Relaxed structures from a DFT study of a C vacancy near the interface of SiO2 on the polar faces of 4H-SiC

They can include metastable forms and reference structures, such as a clean host or a free molecule. Learned potentials proposed many of the starting structures, and made any amorphous part.

A periodic cell (C90H8O63Si120), relaxed in HSE06:
281
Lattice="11.0972 0 0 -0.4268 11.089 0 -0.8096 0.6209 25.9901" pbc="T T T"
C 4.089 4.6 0.512
C 3.203 7.592 0.636
C 7.995 1.014 0.74
C 4.957 1.589 0.692
C 1.005 5.27 0.733
C 6.209 6.811 0.673
C 8.309 8.998 0.705
C 10.879 0.085 0.783
C 1.914 2.351 0.779
C 10.047 3.02 0.805
C 7.068 3.843 0.787
C 9.229 6.035 0.818
C 5.337 9.786 0.788
C 2.348 10.528 0.797
C 0.236 8.267 0.854
Si 2.782 5.821 1.179
Si 3.652 2.864 1.254
Si 5.775 5.087 1.283
Si 7.896 7.283 1.34
Si 4.932 8.035 1.291
Si 7.066 10.297 1.274
Si 1.484 0.634 1.403
Si 6.625 2.133 1.376
Si 0.636 3.552 1.401
Si 8.771 4.286 1.402
Si 1.956 8.793 1.398
Si 10.016 9.473 1.395
Si 4.059 10.989 1.413
Si 9.66 1.336 1.513
Si -0.182 6.556 1.46
C 2.777 5.817 3.126
C 4.973 7.98 3.138
C 3.638 2.862 3.178
C 5.767 5.056 3.18
C 7.93 7.28 3.22
C 7.06 10.286 3.19
C 1.486 0.649 3.278
C 9.62 1.366 3.345
C 6.611 2.103 3.261
C 0.64 3.59 3.276
C 8.764 4.327 3.274
C -0.174 6.554 3.315
C 1.983 8.788 3.308
C 10.034 9.502 3.274
C 4.053 10.959 3.314
Si 5.328 3.347 3.847
Si 2.36 4.107 3.831
Si 7.466 5.565 3.847
Si 4.49 6.279 3.781
Si 6.654 8.531 3.794
Si 6.175 0.379 3.895
Si 3.196 1.142 3.883
Si 0.222 1.883 3.934
Si 8.31 2.605 3.903
Si 10.471 4.831 3.905
Si 1.546 7.068 3.887
Si 9.62 7.785 3.892
Si 3.768 9.15 3.931
Si 0.653 10.014 3.907
Si 8.744 10.73 3.908
C 5.303 3.364 5.744
C 2.334 4.158 5.74
C 7.449 5.587 5.736
C 4.469 6.304 5.679
C 6.627 8.55 5.688
C 6.061 0.335 5.785
C 3.127 1.219 5.773
C 0.167 1.929 5.805
C 8.263 2.615 5.779
C 10.455 4.88 5.78
C 1.571 7.184 5.779
C 9.599 7.816 5.771
C 0.573 10.083 5.79
C 8.69 10.761 5.785
Si 4.874 8.074 6.147
Si 5.737 5.097 6.344
Si 7.877 7.318 6.346
Si 1.434 0.713 6.418
Si 9.552 1.4 6.392
Si 6.535 2.097 6.387
Si 3.596 2.92 6.395
Si 0.633 3.653 6.388
Si 8.726 4.36 6.37
Si 2.776 5.88 6.381
Si -0.18 6.628 6.38
Si 9.983 9.545 6.407
Si 6.979 10.261 6.394
Si 1.936 9.008 6.478
Si 3.831 10.996 6.481
C 4.822 8.127 8.137
C 8.716 4.372 8.244
C 5.707 5.131 8.223
C 7.842 7.352 8.218
C 1.451 0.699 8.307
C 9.553 1.407 8.262
C 6.554 2.138 8.264
C 3.592 2.913 8.291
C 0.629 3.652 8.263
C 2.748 5.871 8.275
C -0.224 6.608 8.25
C 1.866 8.841 8.338
C 9.984 9.556 8.289
C 6.986 10.291 8.282
C 3.992 11.064 8.347
Si 10.023 3.123 8.849
Si 6.973 3.877 8.825
Si 9.144 6.133 8.814
Si 6.123 6.872 8.821
Si 7.849 0.932 8.915
Si 1.889 2.429 8.935
Si 4.015 4.636 8.912
Si 1.039 5.371 8.911
Si 3.163 7.603 8.893
Si 0.165 8.324 8.918
Si 8.27 9.065 8.898
Si 5.272 9.81 8.899
Si -0.691 11.288 8.918
Si 4.859 1.687 8.959
Si 2.296 10.56 8.966
C 10.031 3.114 10.708
C 6.96 3.872 10.674
C 9.138 6.142 10.661
C 6.129 6.865 10.737
C 7.853 0.944 10.823
C 1.885 2.435 10.837
C 4.015 4.634 10.816
C 1.031 5.367 10.817
C 3.172 7.596 10.805
C 0.163 8.317 10.802
C 8.27 9.068 10.789
C 5.28 9.804 10.809
C 2.295 10.556 10.836
C -0.694 11.297 10.806
C 4.857 1.681 10.88
Si 8.71 4.376 11.084
Si 1.442 0.704 11.423
Si 6.584 2.19 11.449
Si 5.747 5.123 11.365
Si 2.744 5.871 11.445
Si -0.284 6.582 11.395
Si 7.851 7.322 11.363
Si 4.875 8.085 11.45
Si 1.871 8.822 11.421
Si 9.986 9.565 11.398
Si 6.992 10.3 11.43
Si 9.561 1.448 11.456
Si 3.578 2.929 11.505
Si 0.58 3.646 11.459
Si 3.999 11.024 11.484
C 8.717 4.358 12.807
C 5.795 5.108 13.247
C 1.449 0.702 13.275
C 2.761 5.882 13.35
C -0.31 6.55 13.292
C 7.872 7.289 13.26
C 1.854 8.815 13.294
C 9.99 9.579 13.264
C 6.995 10.3 13.318
C 9.558 1.474 13.433
C 6.6 2.201 13.377
C 0.539 3.648 13.411
C 4.896 8.076 13.391
C 3.999 11.002 13.405
C 3.559 2.947 13.463
Si 10.167 4.814 13.84
Si 7.613 5.459 13.776
Si 9.568 7.832 13.832
Si 8.332 2.905 13.87
Si 5.328 3.441 13.948
Si 4.533 6.32 13.909
Si 1.396 7.09 13.892
Si 6.639 8.545 13.946
Si 0.593 10.066 13.885
Si 8.702 10.794 13.927
Si 6.149 0.452 13.962
Si 3.138 1.17 13.964
Si 0.199 1.896 14
Si 2.223 4.221 14.038
Si 3.534 9.234 14.029
C 8.691 4.433 15.123
H 1.236 7.154 15.339
O 4.778 6.184 15.536
O 9.508 7.952 15.461
O 0.647 10.232 15.529
O 6.056 0.463 15.578
O 2.93 1.047 15.593
O 5.5 3.657 15.577
O 6.966 8.573 15.576
O 3.312 8.955 15.646
O 8.706 10.524 15.556
O 0.405 1.677 15.659
O 1.971 4.508 15.653
Si 8.46 9.012 16.116
Si 1.508 0.56 16.22
H 8.671 4.475 16.208
Si 5.17 4.938 16.506
Si 6.21 0.757 17.143
H 10.384 1.778 17.087
Si 2.384 5.155 17.088
O 2.425 6.769 17.083
Si 3.064 8.261 17.106
O 7.437 1.783 17.333
O 3.864 4.592 17.39
O 6.254 5.296 17.643
O 4.875 1.463 17.741
O 8.731 8.946 17.681
O 4.521 8.198 17.788
O 1.206 11.504 17.819
O 10.006 1.554 17.946
O 6.059 10.411 17.853
O 2.075 9.114 18.06
O 1.497 4.606 18.323
Si 8.597 2.161 18.391
O 8.701 3.783 18.515
Si 5.564 9.079 18.634
O 8.934 6.484 18.711
Si 8.375 7.992 18.93
Si 1.47 10.333 18.936
O 6.765 8.08 19.043
Si 4.538 2.226 19.133
Si 5.86 5.05 19.237
O 2.976 2.61 19.255
O 5.463 3.497 19.397
Si 8.679 5.078 19.488
Si 1.876 3.717 19.638
H 4.811 5.947 19.712
O 0.066 10.021 19.659
O 8.175 1.458 19.786
O 4.851 9.573 19.98
O 7.2 5.236 20.126
O 0.518 3.02 20.174
O 2.504 10.675 20.157
O 4.947 1.181 20.286
O 9.04 8.601 20.255
O 9.767 4.854 20.653
Si 4.053 10.781 20.667
Si 10.091 9.683 20.817
O 2.443 4.645 20.868
Si 8.68 1.16 21.284
Si -0.519 3.602 21.287
O 9.254 10.973 21.319
O 9.547 2.458 21.737
O 1.083 6.687 21.765
O -0.236 8.992 22.065
O 7.358 0.932 22.212
Si 1.671 5.23 22.173
O 4.524 10.687 22.215
O 0.419 4.213 22.479
Si 0.217 7.621 22.762
Si 5.641 11.507 23.072
O 10.005 6.766 23.225
O 2.556 5.456 23.508
O 5.248 1.529 23.882
O 1.172 7.911 24.043
O 8.87 4.433 24.132
O 9.795 2.002 24.34
O 4.139 3.657 24.265
O 5.098 5.952 24.295
O 3.963 8.147 24.283
O 6.714 8.213 24.278
O 6.194 10.61 24.282
O 2.647 1.552 24.41
O 2.421 10.093 24.368
O 8.742 10.352 24.355
O 0.032 11.208 24.373
Si 9.632 5.848 24.493
Si 3.702 5.138 24.612
Si 4.102 2.164 24.794
Si 5.357 7.47 24.807
Si 2.469 8.535 24.778
Si 7.346 9.641 24.837
Si 1.53 11.288 24.944
Si 9.662 11.599 24.913
Si 8.834 3.092 25.071
O -0.059 5.64 25.312
O 7.484 2.114 25.358
O 8.601 6.737 25.378
H 1.021 2.981 25.675
H 6.294 4.433 25.683
H -0.559 8.851 25.749
H 4.482 10.458 25.687

A periodic cell (C90H8O63Si120, net moment 2 μB), relaxed in HSE06:
281
Lattice="11.0972 0 0 -0.4268 11.089 0 -0.8096 0.6209 25.9901" pbc="T T T"
C 4.064 4.622 0.507
C 3.173 7.609 0.621
C 7.971 1.038 0.741
C 4.942 1.626 0.65
C 0.972 5.288 0.73
C 6.167 6.848 0.692
C 8.28 9.023 0.708
C 10.859 0.104 0.78
C 1.893 2.369 0.774
C 10.019 3.043 0.804
C 7.037 3.882 0.785
C 9.187 6.058 0.813
C 0.185 8.277 0.806
C 5.315 9.808 0.777
C 2.326 10.548 0.767
Si 3.634 2.885 1.242
Si 2.754 5.838 1.172
Si 5.74 5.121 1.295
Si 4.885 8.072 1.308
Si 1.902 8.802 1.337
Si 7.042 10.319 1.277
Si 1.468 0.649 1.394
Si 6.603 2.168 1.358
Si 0.612 3.567 1.398
Si 8.74 4.312 1.4
Si -0.223 6.574 1.443
Si 7.856 7.314 1.353
Si 9.99 9.489 1.387
Si 4.045 11.032 1.359
Si 9.639 1.356 1.511
C 2.75 5.827 3.123
C 6.6 2.148 3.242
C 3.627 2.882 3.17
C 5.727 5.105 3.196
C 7.874 7.317 3.238
C 4.897 8.044 3.179
C 1.907 8.78 3.224
C 7.042 10.307 3.194
C 4.052 11.03 3.239
C 1.482 0.651 3.273
C 9.609 1.379 3.344
C 0.623 3.595 3.274
C 8.735 4.352 3.271
C -0.224 6.56 3.294
C 10.013 9.511 3.27
Si 5.314 3.383 3.846
Si 2.347 4.109 3.825
Si 4.443 6.335 3.817
Si 6.581 8.571 3.832
Si 3.631 9.277 3.802
Si 6.184 0.427 3.865
Si 3.201 1.158 3.863
Si 0.221 1.879 3.929
Si 8.304 2.628 3.896
Si 10.445 4.832 3.898
Si 7.434 5.593 3.856
Si 1.495 7.051 3.851
Si 9.579 7.796 3.891
Si 0.644 10.004 3.887
Si 8.737 10.739 3.904
C 5.313 3.396 5.746
C 2.348 4.096 5.737
C 7.429 5.603 5.745
C 4.418 6.38 5.717
C 1.466 7.025 5.742
C 6.501 8.595 5.729
C 6.211 0.445 5.752
C 3.217 1.128 5.766
C 0.219 1.87 5.802
C 8.308 2.634 5.775
C 10.438 4.833 5.774
C 9.559 7.803 5.773
C 0.708 9.984 5.782
C 8.749 10.738 5.784
Si 1.512 0.639 6.411
Si 9.588 1.387 6.388
Si 6.596 2.16 6.382
Si 3.628 2.873 6.393
Si 0.642 3.611 6.383
Si 8.722 4.364 6.373
Si 5.711 5.143 6.358
Si 2.753 5.821 6.381
Si -0.241 6.564 6.373
Si 7.812 7.343 6.359
Si 4.705 8.174 6.366
Si 1.973 8.692 6.436
Si 10.044 9.509 6.403
Si 7.02 10.278 6.396
Si 4.117 11.029 6.444
C 8.724 4.364 8.249
C 5.713 5.127 8.24
C -0.222 6.583 8.247
C 7.844 7.345 8.232
C 1.485 0.665 8.297
C 9.577 1.391 8.258
C 6.58 2.138 8.264
C 3.613 2.887 8.289
C 0.642 3.625 8.259
C 2.751 5.843 8.281
C 4.854 8.09 8.269
C 1.902 8.791 8.314
C 10.014 9.535 8.284
C 7.01 10.287 8.288
C 4.042 11.041 8.329
Si 10.036 3.109 8.848
Si 6.984 3.872 8.834
Si 9.149 6.123 8.821
Si 7.872 0.925 8.917
Si 1.909 2.4 8.928
Si 4.025 4.614 8.919
Si 1.045 5.346 8.912
Si 6.143 6.851 8.876
Si 3.18 7.564 8.939
Si 0.189 8.299 8.911
Si 8.291 9.054 8.901
Si 5.306 9.793 8.938
Si 2.334 10.524 8.929
Si -0.662 11.267 8.909
Si 4.884 1.669 8.958
C 10.047 3.098 10.708
C 6.976 3.857 10.684
C 9.153 6.128 10.668
C 7.873 0.929 10.826
C 1.905 2.412 10.832
C 4.031 4.614 10.824
C 1.045 5.345 10.82
C 6.155 6.84 10.777
C 3.187 7.567 10.836
C 0.186 8.296 10.798
C 8.291 9.052 10.794
C 5.307 9.79 10.837
C 2.325 10.526 10.813
C -0.671 11.278 10.799
C 4.878 1.662 10.882
Si 8.726 4.36 11.089
Si 1.469 0.679 11.412
Si 5.764 5.101 11.386
Si -0.266 6.563 11.398
Si 7.873 7.306 11.383
Si 1.89 8.801 11.426
Si 10.008 9.547 11.397
Si 7.017 10.286 11.444
Si 9.583 1.43 11.454
Si 6.603 2.174 11.455
Si 3.596 2.908 11.507
Si 0.598 3.624 11.457
Si 2.757 5.845 11.46
Si 4.895 8.065 11.471
Si 4.02 11.005 11.488
C 8.734 4.342 12.812
C 1.471 0.681 13.267
C 5.812 5.087 13.265
C -0.292 6.533 13.296
C 7.894 7.273 13.277
C 1.872 8.799 13.298
C 10.011 9.562 13.264
C 7.016 10.285 13.33
C 9.578 1.456 13.43
C 6.618 2.183 13.384
C 0.558 3.629 13.409
C 2.778 5.86 13.362
C 4.914 8.059 13.409
C 4.015 10.984 13.408
C 3.576 2.927 13.466
Si 10.188 4.795 13.843
Si 7.633 5.44 13.787
Si 9.589 7.817 13.842
Si 8.352 2.886 13.873
Si 4.55 6.301 13.922
Si 1.413 7.073 13.896
Si 0.612 10.049 13.886
Si 8.725 10.778 13.93
Si 6.166 0.434 13.968
Si 3.156 1.151 13.965
Si 0.22 1.876 13.993
Si 5.344 3.42 13.96
Si 2.239 4.199 14.045
Si 6.66 8.53 13.959
Si 3.55 9.218 14.037
C 8.715 4.412 15.129
H 1.25 7.142 15.343
O 4.789 6.164 15.55
O 9.534 7.944 15.471
O 0.663 10.217 15.529
O 6.06 0.448 15.583
O 2.945 1.031 15.594
O 5.509 3.634 15.589
O 6.989 8.563 15.589
O 8.732 10.514 15.56
O 0.421 1.66 15.653
O 1.981 4.487 15.66
O 3.32 8.941 15.653
Si 8.484 9.003 16.123
Si 1.522 0.546 16.219
H 8.697 4.452 16.214
Si 5.178 4.917 16.517
Si 6.215 0.751 17.147
H 10.392 1.77 17.083
Si 2.392 5.138 17.094
O 2.436 6.752 17.088
Si 3.069 8.247 17.112
O 7.444 1.777 17.328
O 3.871 4.573 17.4
O 4.881 1.46 17.746
O 6.261 5.28 17.653
O 8.747 8.943 17.689
O 4.525 8.19 17.796
O 1.216 11.493 17.819
O 10.012 1.552 17.943
O 6.062 10.407 17.861
O 2.073 9.098 18.063
O 1.501 4.594 18.328
Si 8.603 2.159 18.384
O 8.707 3.781 18.51
Si 5.569 9.072 18.638
O 8.939 6.48 18.711
Si 8.381 7.987 18.933
Si 1.472 10.32 18.936
O 6.771 8.073 19.041
Si 4.543 2.218 19.141
Si 5.868 5.038 19.247
O 2.983 2.607 19.269
O 5.473 3.486 19.41
Si 8.685 5.073 19.486
Si 1.879 3.712 19.648
H 4.819 5.936 19.721
O 0.064 10.016 19.655
O 8.175 1.46 19.779
O 4.857 9.562 19.987
O 7.21 5.228 20.131
O 0.524 3.01 20.184
O 2.505 10.66 20.158
O 4.949 1.168 20.288
O 9.04 8.595 20.261
O 9.776 4.85 20.648
Si 4.053 10.768 20.669
Si 10.087 9.685 20.814
O 2.435 4.653 20.873
Si 8.675 1.162 21.279
Si -0.517 3.597 21.29
O 9.248 10.975 21.31
O 9.543 2.457 21.736
O 1.053 6.69 21.758
O -0.244 9.005 22.068
O 7.351 0.933 22.202
Si 1.656 5.241 22.173
O 4.519 10.681 22.219
O 0.414 4.213 22.485
Si 0.195 7.626 22.759
Si 5.629 11.524 23.062
O 9.975 6.782 23.222
O 2.535 5.493 23.508
O 5.233 1.565 23.841
O 1.15 7.913 24.038
O 8.836 4.452 24.127
O 4.114 3.691 24.228
O 9.766 2.026 24.341
O 5.079 5.983 24.309
O 3.941 8.175 24.274
O 6.683 8.243 24.288
O 2.386 10.107 24.344
O 6.173 10.646 24.292
O 2.635 1.571 24.379
O 8.717 10.373 24.356
O 0.005 11.242 24.352
Si 9.593 5.869 24.49
Si 3.682 5.166 24.608
Si 4.086 2.197 24.757
Si 5.327 7.503 24.819
Si 2.445 8.551 24.764
Si 7.32 9.669 24.843
Si 1.506 11.313 24.916
Si 9.639 11.622 24.908
Si 8.804 3.114 25.07
O -0.098 5.66 25.31
O 7.455 2.136 25.357
O 8.551 6.752 25.371
H 0.999 2.997 25.67
H 6.26 4.492 25.681
H -0.654 8.851 25.702
H 4.482 10.451 25.675

A periodic cell (C90H8O63Si120, charge -1, net moment 1 μB), relaxed in HSE06:
281
Lattice="11.0972 0 0 -0.4268 11.089 0 -0.8096 0.6209 25.9901" pbc="T T T"
C 4.073 4.633 0.504
C 4.955 1.642 0.636
C 3.184 7.619 0.628
C 7.981 1.047 0.741
C 0.983 5.297 0.736
C 6.178 6.858 0.69
C 8.295 9.03 0.712
C 10.869 0.111 0.785
C 1.902 2.375 0.776
C 10.029 3.051 0.806
C 7.05 3.895 0.78
C 9.2 6.069 0.819
C 0.208 8.288 0.824
C 5.328 9.818 0.771
C 2.339 10.557 0.771
Si 3.645 2.896 1.24
Si 2.764 5.85 1.182
Si 5.751 5.132 1.298
Si 4.897 8.085 1.321
Si 7.052 10.326 1.284
Si 1.48 0.653 1.403
Si 6.614 2.181 1.355
Si 0.622 3.575 1.405
Si 8.75 4.323 1.406
Si 7.866 7.323 1.363
Si 1.927 8.814 1.372
Si 10.006 9.495 1.401
Si 4.061 11.047 1.356
Si 9.648 1.363 1.516
Si -0.21 6.584 1.454
C 2.756 5.837 3.124
C 6.613 2.164 3.235
C 3.636 2.897 3.164
C 5.733 5.116 3.193
C 7.882 7.326 3.243
C 4.908 8.058 3.175
C 7.054 10.315 3.193
C 4.073 11.062 3.21
C 1.493 0.654 3.276
C 9.618 1.384 3.347
C 0.629 3.6 3.277
C 8.744 4.361 3.273
C -0.213 6.569 3.301
C 1.946 8.795 3.255
C 10.031 9.516 3.281
Si 5.321 3.393 3.845
Si 2.354 4.119 3.828
Si 4.449 6.353 3.822
Si 6.58 8.576 3.848
Si 6.197 0.443 3.856
Si 3.216 1.168 3.855
Si 0.231 1.879 3.934
Si 8.313 2.636 3.898
Si 10.453 4.84 3.904
Si 7.438 5.602 3.859
Si 1.508 7.066 3.87
Si 9.587 7.801 3.901
Si 3.689 9.328 3.884
Si 0.672 10.001 3.91
Si 8.747 10.74 3.91
C 6.224 0.456 5.741
C 5.315 3.397 5.743
C 2.346 4.088 5.737
C 7.425 5.605 5.747
C 4.409 6.371 5.712
C 6.471 8.595 5.734
C 3.221 1.134 5.755
C 0.223 1.86 5.805
C 8.311 2.634 5.775
C 10.431 4.824 5.779
C 1.441 7 5.754
C 9.552 7.8 5.78
C 0.743 9.96 5.802
C 8.757 10.73 5.789
Si 4.537 8.218 6.349
Si 1.526 0.623 6.406
Si 9.589 1.379 6.386
Si 6.595 2.157 6.375
Si 3.629 2.866 6.383
Si 0.641 3.604 6.381
Si 8.716 4.363 6.372
Si 5.7 5.152 6.35
Si 2.747 5.817 6.375
Si -0.25 6.557 6.377
Si 7.788 7.356 6.356
Si 10.064 9.501 6.405
Si 7.011 10.268 6.386
Si 4.116 10.978 6.363
Si 2.049 8.63 6.484
C 5.705 5.123 8.238
C 7.834 7.34 8.235
C 1.482 0.658 8.298
C 9.572 1.385 8.259
C 6.573 2.132 8.259
C 3.607 2.881 8.284
C 0.636 3.619 8.26
C 8.715 4.358 8.252
C 2.743 5.837 8.284
C -0.235 6.574 8.256
C 4.841 8.084 8.275
C 10.005 9.528 8.29
C 7.001 10.282 8.285
C 4.031 11.022 8.295
C 1.869 8.773 8.36
Si 10.028 3.103 8.844
Si 6.972 3.866 8.828
Si 9.136 6.118 8.819
Si 7.864 0.917 8.908
Si 4.874 1.648 8.933
Si 1.905 2.391 8.92
Si 4.018 4.608 8.911
Si 1.037 5.341 8.909
Si 6.126 6.854 8.866
Si 3.172 7.561 8.944
Si 0.174 8.29 8.925
Si 8.28 9.05 8.895
Si 5.291 9.781 8.921
Si 2.329 10.507 8.92
Si -0.666 11.259 8.905
C 10.039 3.092 10.707
C 6.967 3.85 10.681
C 9.142 6.12 10.671
C 7.866 0.923 10.823
C 1.897 2.405 10.83
C 4.023 4.606 10.823
C 1.035 5.338 10.823
C 6.146 6.833 10.777
C 3.178 7.557 10.848
C 0.168 8.286 10.815
C 8.28 9.046 10.795
C 5.297 9.785 10.833
C 2.319 10.519 10.814
C -0.678 11.27 10.8
C 4.869 1.651 10.871
Si 8.716 4.353 11.084
Si 1.462 0.67 11.406
Si 9.575 1.423 11.446
Si 6.592 2.165 11.443
Si 5.755 5.096 11.379
Si -0.278 6.554 11.4
Si 7.862 7.3 11.378
Si 1.88 8.792 11.422
Si 9.996 9.539 11.398
Si 7.006 10.28 11.436
Si 3.59 2.899 11.495
Si 0.591 3.617 11.452
Si 2.749 5.836 11.458
Si 4.887 8.059 11.463
Si 4.012 10.997 11.479
C 8.726 4.335 12.809
C 1.463 0.674 13.267
C 5.803 5.08 13.264
C -0.301 6.524 13.302
C 7.886 7.267 13.279
C 1.863 8.792 13.301
C 10 9.557 13.269
C 7.008 10.279 13.329
C 9.57 1.45 13.429
C 6.608 2.176 13.379
C 0.55 3.621 13.411
C 2.77 5.852 13.365
C 4.907 8.053 13.41
C 4.008 10.978 13.407
C 3.569 2.919 13.462
Si 10.178 4.787 13.841
Si 7.624 5.434 13.782
Si 9.581 7.81 13.841
Si 8.342 2.878 13.866
Si 4.542 6.295 13.917
Si 1.406 7.066 13.895
Si 0.604 10.042 13.884
Si 8.715 10.774 13.927
Si 6.158 0.428 13.961
Si 3.149 1.144 13.96
Si 0.211 1.869 13.989
Si 5.336 3.413 13.952
Si 2.233 4.191 14.041
Si 6.651 8.524 13.956
Si 3.543 9.212 14.031
C 8.704 4.402 15.126
H 1.247 7.134 15.344
O 4.781 6.159 15.549
O 9.525 7.939 15.474
O 0.657 10.21 15.532
O 6.058 0.446 15.582
O 2.939 1.027 15.592
O 5.5 3.625 15.587
O 6.98 8.56 15.59
O 8.722 10.513 15.561
O 0.412 1.652 15.654
O 1.982 4.476 15.662
O 3.317 8.939 15.654
Si 8.476 9.001 16.119
Si 1.517 0.54 16.214
H 8.685 4.442 16.211
Si 5.175 4.91 16.511
Si 6.21 0.751 17.142
H 10.383 1.757 17.066
Si 2.393 5.133 17.09
O 2.436 6.748 17.092
Si 3.069 8.244 17.108
O 7.439 1.777 17.331
O 3.872 4.57 17.404
O 6.26 5.274 17.647
O 4.877 1.462 17.742
O 8.741 8.945 17.687
O 4.524 8.187 17.796
O 1.217 11.489 17.817
O 10.012 1.557 17.936
O 6.055 10.409 17.865
O 2.076 9.093 18.066
O 1.501 4.592 18.327
Si 8.603 2.161 18.381
O 8.707 3.783 18.507
Si 5.566 9.072 18.638
O 8.938 6.482 18.712
Si 8.38 7.99 18.932
Si 1.475 10.318 18.935
O 6.77 8.075 19.044
Si 4.543 2.217 19.139
Si 5.867 5.036 19.24
O 2.984 2.608 19.276
O 5.474 3.483 19.41
Si 8.685 5.074 19.485
Si 1.881 3.716 19.65
H 4.819 5.934 19.714
O 0.068 10.014 19.656
O 8.182 1.466 19.779
O 4.853 9.557 19.989
O 7.208 5.228 20.126
O 0.525 3.013 20.186
O 2.508 10.661 20.157
O 4.953 1.165 20.282
O 9.042 8.597 20.258
O 9.775 4.85 20.646
Si 4.056 10.768 20.673
Si 10.091 9.685 20.816
O 2.436 4.66 20.872
Si 8.68 1.165 21.279
Si -0.514 3.602 21.294
O 9.253 10.978 21.303
O 9.548 2.46 21.736
O 1.053 6.696 21.756
O -0.241 9.007 22.069
O 7.355 0.936 22.195
Si 1.661 5.25 22.176
O 4.528 10.683 22.218
O 0.42 4.22 22.483
Si 0.202 7.632 22.768
Si 5.635 11.532 23.066
O 9.982 6.787 23.225
O 2.541 5.507 23.505
O 5.237 1.583 23.824
O 1.162 7.92 24.039
O 8.85 4.457 24.126
O 4.111 3.703 24.209
O 9.776 2.033 24.343
O 5.085 5.995 24.301
O 3.946 8.183 24.276
O 6.686 8.259 24.284
O 2.388 10.113 24.341
O 6.186 10.66 24.292
O 2.645 1.574 24.375
O 8.725 10.384 24.354
O 0.014 11.252 24.352
Si 9.6 5.876 24.499
Si 3.69 5.177 24.61
Si 4.092 2.212 24.752
Si 5.334 7.514 24.825
Si 2.453 8.561 24.777
Si 7.33 9.679 24.851
Si 1.515 11.319 24.925
Si 9.649 11.63 24.917
Si 8.815 3.122 25.076
O -0.09 5.673 25.313
O 7.465 2.145 25.354
O 8.554 6.758 25.372
H 1.003 3 25.673
H 6.275 4.509 25.677
H -0.618 8.866 25.72
H 4.497 10.455 25.67
